Relaxed structures: Pnma GdScO3(001) on R3c BiFeO3(11-20)

1 cell of GdScO3(001) on 1 of BiFeO3(11-20), with [100] along [1-10-1]; the film is strained by −0.3% and −2.7% in the plane and +1.1% along its normal. The learned potential PET-MAD placed the film on the substrate, for up to three pairs of terminations. DFT then relaxed up to 6 Å on each side of the interface, with the rest of the substrate held and the rest of the film rigid, and the same atoms of each slab alone.

The interface (14 Bi, 14 Fe, 14 Gd, 84 O and 14 Sc atoms), relaxed in r2SCAN+rVV10:
140
Lattice="5.5861 0 0 0.056 7.88 0 0 0 51.2" pbc="T T F"
O 4.912 6.392 6.736
O 4.063 2.025 6.905
O 0.681 3.94 7.379
Bi 3.659 0.005 7.619
Bi 2.898 3.822 7.851
Fe 0.043 2.312 8.048
Fe 0.363 5.732 8.051
O 0.051 0.487 8.391
O 2.006 5.811 8.982
O 1.801 2.571 9.267
O 4.423 2.894 9.382
O 4.821 5.988 9.596
O 3.378 0.286 10.277
Fe 3.048 6.154 10.61
Bi 5.575 0.065 10.718
Fe 3.067 2.179 10.675
Bi 5.564 4.093 10.851
O 3.353 4.306 11.178
O 4.871 2.115 11.86
O 1.758 6.572 11.977
O 4.549 6.59 12.203
O 2.11 2.106 12.35
O 0.609 4.245 13.09
Bi 2.832 0.027 13.474
Fe 0.333 2.194 13.474
Bi 2.86 3.967 13.474
Fe 0.361 6.134 13.474
O 0.581 0.304 13.858
O 2.138 6.046 14.598
O 4.521 2.65 14.745
O 1.728 2.65 14.982
O 4.931 6.046 15.129
O 3.374 0.304 15.869
Bi 0.039 0.027 16.253
Fe 3.126 2.194 16.253
Bi 0.067 3.967 16.253
Fe 3.154 6.134 16.253
O 3.402 4.245 16.637
O 4.903 2.106 17.378
O 1.756 6.59 17.524
O 4.549 6.59 17.761
O 2.11 2.106 17.908
O 0.609 4.245 18.648
Bi 2.832 0.027 19.032
Fe 0.333 2.194 19.032
Bi 2.86 3.967 19.032
Fe 0.361 6.134 19.032
O 0.581 0.304 19.416
O 2.138 6.046 20.157
O 4.502 2.646 20.272
O 1.74 2.641 20.541
O 4.902 6.027 20.637
O 3.404 0.297 21.419
Bi 0.053 0.039 21.773
Fe 3.157 2.2 21.776
Bi 0.088 3.986 21.792
Fe 3.185 6.126 21.807
O 3.444 4.22 22.236
O 4.956 2.034 22.838
O 1.88 6.464 23.247
O 4.635 6.615 23.185
O 2.139 2.076 23.466
O 0.52 4.197 24.076
Bi 2.873 0.175 24.458
Bi 2.847 4.078 24.547
Fe 0.3 2.213 24.555
Fe 0.289 6.121 24.578
O 0.59 0.285 25.005
O 4.36 2.671 25.652
O 4.392 5.66 25.731
O 1.505 2.686 26.157
O 1.462 5.798 26.209
O 2.922 0.236 26.72
Gd 0.1 4.196 27.129
Gd 0.679 0.203 27.348
Sc 3.184 2.217 27.312
Sc 3.2 6.117 27.314
O 3.462 4.167 27.962
O 4.873 1.676 28.358
O 4.888 6.672 28.388
O 2.067 1.7 28.953
O 2.097 6.645 28.975
O 0.655 4.174 29.323
Gd 3.482 0.231 29.929
Sc 0.374 2.205 30.024
Sc 0.399 6.141 30.036
Gd 2.845 4.174 30.143
O 0.092 0.235 30.721
O 4.269 2.711 31.126
O 4.291 5.625 31.131
O 1.482 2.762 31.693
O 1.501 5.58 31.698
O 2.858 0.23 32.083
Gd 0.05 4.172 32.677
Sc 3.155 2.199 32.79
Sc 3.183 6.139 32.79
Gd 0.674 0.227 32.904
O 3.45 4.169 33.497
O 4.828 1.637 33.888
O 4.863 6.699 33.883
O 2.035 1.636 34.449
O 2.07 6.7 34.453
O 0.658 4.169 34.84
Gd 3.467 0.227 35.433
Sc 0.362 2.198 35.547
Sc 0.389 6.14 35.547
Gd 2.842 4.172 35.661
O 0.066 0.23 36.254
O 4.276 2.762 36.645
O 4.293 5.58 36.639
O 1.482 2.762 37.206
O 1.501 5.58 37.211
O 2.858 0.23 37.596
Gd 0.05 4.172 38.19
Sc 3.155 2.199 38.303
Sc 3.183 6.139 38.303
Gd 0.674 0.227 38.418
O 3.45 4.169 39.01
O 4.828 1.637 39.401
O 4.863 6.699 39.397
O 2.041 1.621 39.943
O 2.075 6.714 39.948
O 0.679 4.17 40.316
Gd 3.485 0.224 40.911
Sc 0.391 2.218 41.044
Sc 0.417 6.118 41.044
Gd 2.834 4.172 41.185
O 0.027 0.23 41.733
O 4.224 2.654 42.037
O 4.235 5.7 42.027
O 1.554 2.748 42.649
O 1.565 5.596 42.659
O 2.773 0.231 43.582
Gd 0.522 0.215 43.824
Sc 3.34 2.253 43.787
Gd 0.145 4.162 43.789
Sc 3.365 6.086 43.785
O 3.413 4.168 44.349
O 5.214 2.033 44.574
O 5.238 6.285 44.576

The strained slab of Pnma GdScO3(001) alone (14 Gd, 42 O and 14 Sc atoms), relaxed in r2SCAN+rVV10:
70
Lattice="5.5861 0 0 0.056 7.88 0 0 0 32" pbc="T T F"
O 1.119 2.368 6.921
O 1.156 5.989 6.912
O 2.948 0.231 7.179
Gd 0.588 0.238 7.732
Sc 2.976 2.148 7.726
Gd 0.191 4.188 7.698
Sc 3.008 6.192 7.722
O 3.488 4.169 7.997
O 4.748 1.689 8.873
O 4.795 6.639 8.86
O 2.066 1.749 9.461
O 2.11 6.573 9.467
O 0.664 4.169 9.819
Gd 3.47 0.223 10.349
Sc 0.338 2.182 10.497
Sc 0.369 6.158 10.497
Gd 2.851 4.173 10.57
O 0.081 0.229 11.178
O 4.269 2.749 11.594
O 4.287 5.598 11.585
O 1.484 2.762 12.146
O 1.503 5.581 12.151
O 2.86 0.23 12.536
Gd 0.051 4.172 13.131
Sc 3.157 2.199 13.244
Sc 3.185 6.14 13.244
Gd 0.676 0.227 13.358
O 3.452 4.169 13.951
O 4.83 1.637 14.342
O 4.865 6.699 14.337
O 2.037 1.636 14.903
O 2.072 6.7 14.907
O 0.659 4.169 15.294
Gd 3.469 0.227 15.887
Sc 0.363 2.198 16.001
Sc 0.391 6.141 16.001
Gd 2.844 4.172 16.114
O 0.067 0.23 16.708
O 4.278 2.763 17.099
O 4.295 5.581 17.093
O 1.484 2.762 17.659
O 1.503 5.581 17.664
O 2.86 0.23 18.049
Gd 0.051 4.172 18.644
Sc 3.157 2.199 18.757
Sc 3.185 6.14 18.757
Gd 0.676 0.227 18.871
O 3.452 4.169 19.464
O 4.83 1.637 19.855
O 4.865 6.699 19.85
O 2.043 1.621 20.397
O 2.077 6.714 20.401
O 0.681 4.17 20.77
Gd 3.486 0.224 21.364
Sc 0.392 2.219 21.498
Sc 0.418 6.118 21.498
Gd 2.836 4.172 21.639
O 0.029 0.23 22.186
O 4.226 2.654 22.491
O 4.237 5.7 22.48
O 1.556 2.748 23.103
O 1.567 5.597 23.113
O 2.775 0.231 24.035
Sc 3.342 2.253 24.241
Gd 0.147 4.163 24.242
Sc 3.367 6.086 24.239
Gd 0.523 0.215 24.278
O 3.415 4.168 24.803
O 5.215 2.033 25.027
O 5.239 6.286 25.029

The interface (14 Bi, 14 Fe, 14 Gd, 84 O and 14 Sc atoms), relaxed in r2SCAN+rVV10:
140
Lattice="5.5861 0 0 0.056 7.88 0 0 0 51.2" pbc="T T F"
O 1.236 6.651 6.638
O 1.953 2.045 6.993
Bi 2.511 0.028 7.637
O 0.556 4.12 7.64
Bi 2.807 3.88 7.891
Fe 0.474 5.918 8.129
Fe 0.45 2.299 8.253
O 0.591 0.458 8.564
O 2.131 5.901 9.137
O 4.46 2.699 9.233
O 1.821 2.822 9.56
O 4.902 6.094 9.574
O 3.373 0.312 10.398
Fe 3.128 6.19 10.721
Bi 0.006 0.077 10.78
Fe 3.163 2.195 10.76
Bi 5.613 4.102 10.86
O 3.432 4.306 11.178
O 4.884 2.174 11.883
O 1.757 6.551 12.044
O 4.549 6.59 12.244
O 2.11 2.106 12.391
O 0.609 4.245 13.131
Bi 2.832 0.027 13.515
Fe 0.333 2.194 13.515
Bi 2.86 3.967 13.515
Fe 0.361 6.134 13.515
O 0.581 0.304 13.899
O 2.138 6.046 14.64
O 4.521 2.65 14.786
O 1.728 2.65 15.023
O 4.931 6.046 15.17
O 3.374 0.304 15.91
Bi 0.039 0.027 16.294
Fe 3.126 2.194 16.294
Bi 0.067 3.967 16.294
Fe 3.154 6.134 16.294
O 3.402 4.245 16.678
O 4.903 2.106 17.419
O 1.756 6.59 17.565
O 4.549 6.59 17.802
O 2.11 2.106 17.949
O 0.609 4.245 18.689
Bi 2.832 0.027 19.073
Fe 0.333 2.194 19.073
Bi 2.86 3.967 19.073
Fe 0.361 6.134 19.073
O 0.581 0.304 19.457
O 2.138 6.046 20.198
O 4.521 2.602 20.347
O 1.722 2.645 20.546
O 4.957 6.066 20.744
O 3.375 0.289 21.459
Bi 0.044 0.016 21.845
Fe 3.107 2.175 21.818
Bi 0.051 3.94 21.846
Fe 3.148 6.158 21.836
O 3.374 4.254 22.114
O 4.825 2.136 23.071
O 1.73 6.601 23.092
O 2.025 2.055 23.394
O 4.557 6.579 23.377
O 0.664 4.248 24.162
Bi 2.893 4.055 24.478
Bi 2.821 0.121 24.565
Fe 0.36 6.153 24.649
Fe 0.355 2.235 24.671
O 0.647 0.302 25.143
O 2.142 5.836 25.674
O 1.918 2.763 25.921
O 4.907 2.602 26.274
O 5.059 5.9 26.35
O 3.4 0.267 26.796
Gd 0.672 4.224 27.283
Gd 0.083 0.251 27.419
Sc 3.199 2.244 27.425
Sc 3.249 6.157 27.401
O 2.947 4.217 28.045
O 1.513 1.673 28.502
O 1.538 6.667 28.462
O 4.295 1.731 29.076
O 4.333 6.666 29.065
O 0.153 4.187 29.442
Gd 2.859 0.252 30.031
Sc 0.409 2.21 30.143
Sc 0.436 6.168 30.14
Gd 3.544 4.189 30.252
O 0.662 0.244 30.832
O 2.101 2.737 31.235
O 2.122 5.645 31.235
O 4.89 2.779 31.805
O 4.91 5.597 31.8
O 3.477 0.249 32.19
Gd 0.756 4.187 32.785
Sc 3.208 2.22 32.898
Sc 3.236 6.16 32.898
Gd 0.075 0.253 33.012
O 2.941 4.19 33.605
O 1.528 1.66 33.991
O 1.563 6.722 33.995
O 4.321 1.659 34.561
O 4.356 6.723 34.557
O 0.147 4.19 34.947
Gd 2.868 0.253 35.541
Sc 0.416 2.219 35.655
Sc 0.443 6.162 35.655
Gd 3.549 4.188 35.768
O 0.683 0.249 36.362
O 2.098 2.779 36.747
O 2.115 5.597 36.752
O 4.89 2.779 37.318
O 4.91 5.597 37.313
O 3.477 0.249 37.703
Gd 0.756 4.187 38.298
Sc 3.208 2.22 38.411
Sc 3.236 6.16 38.411
Gd 0.075 0.253 38.525
O 2.941 4.19 39.118
O 1.528 1.66 39.504
O 1.563 6.722 39.509
O 4.316 1.645 40.055
O 4.35 6.738 40.051
O 0.126 4.19 40.424
Gd 2.851 0.255 41.018
Sc 0.389 2.242 41.152
Sc 0.414 6.141 41.152
Gd 3.557 4.188 41.293
O 0.722 0.249 41.84
O 2.156 2.659 42.134
O 2.167 5.705 42.144
O 4.826 2.763 42.767
O 4.837 5.611 42.757
O 3.562 0.248 43.689
Gd 0.228 0.265 43.932
Sc 3.026 2.274 43.893
Gd 0.66 4.197 43.896
Sc 3.051 6.106 43.895
O 2.978 4.191 44.457
O 1.154 2.074 44.683
O 1.178 6.326 44.681

The interface (14 Bi, 14 Fe, 14 Gd, 84 O and 14 Sc atoms), relaxed in r2SCAN+rVV10:
140
Lattice="5.5861 0 0 0.056 7.88 0 0 0 51.2" pbc="T T F"
O 1.522 2.334 6.779
O 3.666 6.381 6.938
O 0.535 4.787 7.254
Bi 2.455 4.112 7.626
Fe 5.257 6.23 7.84
Bi 2.62 0.006 8.069
O 0.269 0.144 8.06
Fe 0.297 2.053 8.066
O 4.515 2.692 9.104
O 2.014 6.145 9.203
O 1.663 2.656 9.429
O 4.798 6.052 9.668
O 3.372 0.372 10.306
Fe 3.112 2.246 10.657
Bi 0.065 3.957 10.684
Fe 3.115 6.069 10.711
Bi 0.062 7.845 10.723
O 3.373 4.194 11.073
O 4.91 2.113 11.805
O 1.757 6.564 12.006
O 4.549 6.59 12.188
O 2.11 2.106 12.334
O 0.609 4.245 13.075
Bi 2.832 0.027 13.459
Fe 0.333 2.194 13.459
Bi 2.86 3.967 13.459
Fe 0.361 6.134 13.459
O 0.581 0.304 13.842
O 2.138 6.046 14.583
O 4.521 2.65 14.729
O 1.728 2.65 14.967
O 4.931 6.046 15.113
O 3.374 0.304 15.854
Bi 0.039 0.027 16.238
Fe 3.126 2.194 16.238
Bi 0.067 3.967 16.238
Fe 3.154 6.134 16.238
O 3.402 4.245 16.621
O 4.903 2.106 17.362
O 1.756 6.59 17.509
O 4.549 6.59 17.746
O 2.11 2.106 17.892
O 0.609 4.245 18.633
Bi 2.832 0.027 19.017
Fe 0.333 2.194 19.017
Bi 2.86 3.967 19.017
Fe 0.361 6.134 19.017
O 0.581 0.304 19.401
O 2.138 6.046 20.141
O 4.492 2.643 20.254
O 1.734 2.633 20.528
O 4.899 6.026 20.61
O 3.417 0.289 21.395
Bi 0.089 0.051 21.73
Fe 3.127 2.181 21.779
Bi 0.07 3.983 21.785
Fe 3.172 6.15 21.797
O 3.43 4.223 22.226
O 4.939 2.015 22.817
O 4.676 6.589 23.124
O 1.94 6.52 23.312
O 2.124 2.035 23.468
O 0.476 4.204 24.062
Bi 3.275 0.178 24.444
Fe 0.341 2.19 24.542
Bi 2.876 4.099 24.486
Fe 0.352 6.147 24.56
O 0.158 0.288 25.04
O 4.284 2.689 25.593
O 4.294 5.701 25.637
O 1.392 2.631 26.174
O 1.361 5.829 26.223
O 2.852 0.237 26.626
Gd 5.606 4.199 27.076
Gd 0.61 0.222 27.293
Sc 3.111 2.224 27.266
Sc 3.13 6.125 27.274
O 3.391 4.174 27.903
O 4.79 1.678 28.321
O 4.816 6.681 28.339
O 2.004 1.699 28.908
O 2.044 6.648 28.938
O 0.589 4.179 29.269
Gd 3.42 0.237 29.888
Sc 0.309 2.21 29.976
Sc 0.336 6.148 29.985
Gd 2.78 4.183 30.096
O 0.031 0.24 30.675
O 4.205 2.72 31.08
O 4.229 5.63 31.084
O 1.417 2.768 31.646
O 1.437 5.587 31.651
O 2.794 0.236 32.036
Gd 5.571 4.178 32.63
Sc 3.09 2.205 32.743
Sc 3.118 6.146 32.744
Gd 0.61 0.233 32.858
O 3.385 4.176 33.45
O 4.763 1.643 33.841
O 4.798 6.706 33.837
O 1.97 1.643 34.402
O 2.005 6.707 34.407
O 0.593 4.176 34.793
Gd 3.402 0.233 35.387
Sc 0.297 2.204 35.501
Sc 0.325 6.147 35.5
Gd 2.777 4.178 35.614
O 5.587 0.236 36.207
O 4.211 2.769 36.598
O 4.228 5.587 36.593
O 1.417 2.768 37.159
O 1.437 5.587 37.164
O 2.794 0.236 37.549
Gd 5.571 4.178 38.144
Sc 3.09 2.205 38.256
Sc 3.118 6.146 38.257
Gd 0.61 0.233 38.371
O 3.385 4.176 38.964
O 4.798 6.706 39.35
O 4.763 1.643 39.354
O 1.976 1.627 39.896
O 2.01 6.721 39.901
O 0.614 4.176 40.27
Gd 3.42 0.231 40.864
Sc 0.326 2.225 40.998
Sc 0.352 6.124 40.997
Gd 2.77 4.178 41.138
O 5.548 0.237 41.686
O 4.16 2.66 41.99
O 4.17 5.707 41.98
O 1.489 2.754 42.603
O 1.501 5.603 42.612
O 2.708 0.237 43.535
Sc 3.275 2.26 43.74
Gd 0.081 4.169 43.742
Sc 3.3 6.092 43.739
Gd 0.457 0.221 43.777
O 3.348 4.175 44.303
O 5.149 2.04 44.527
O 5.173 6.292 44.529
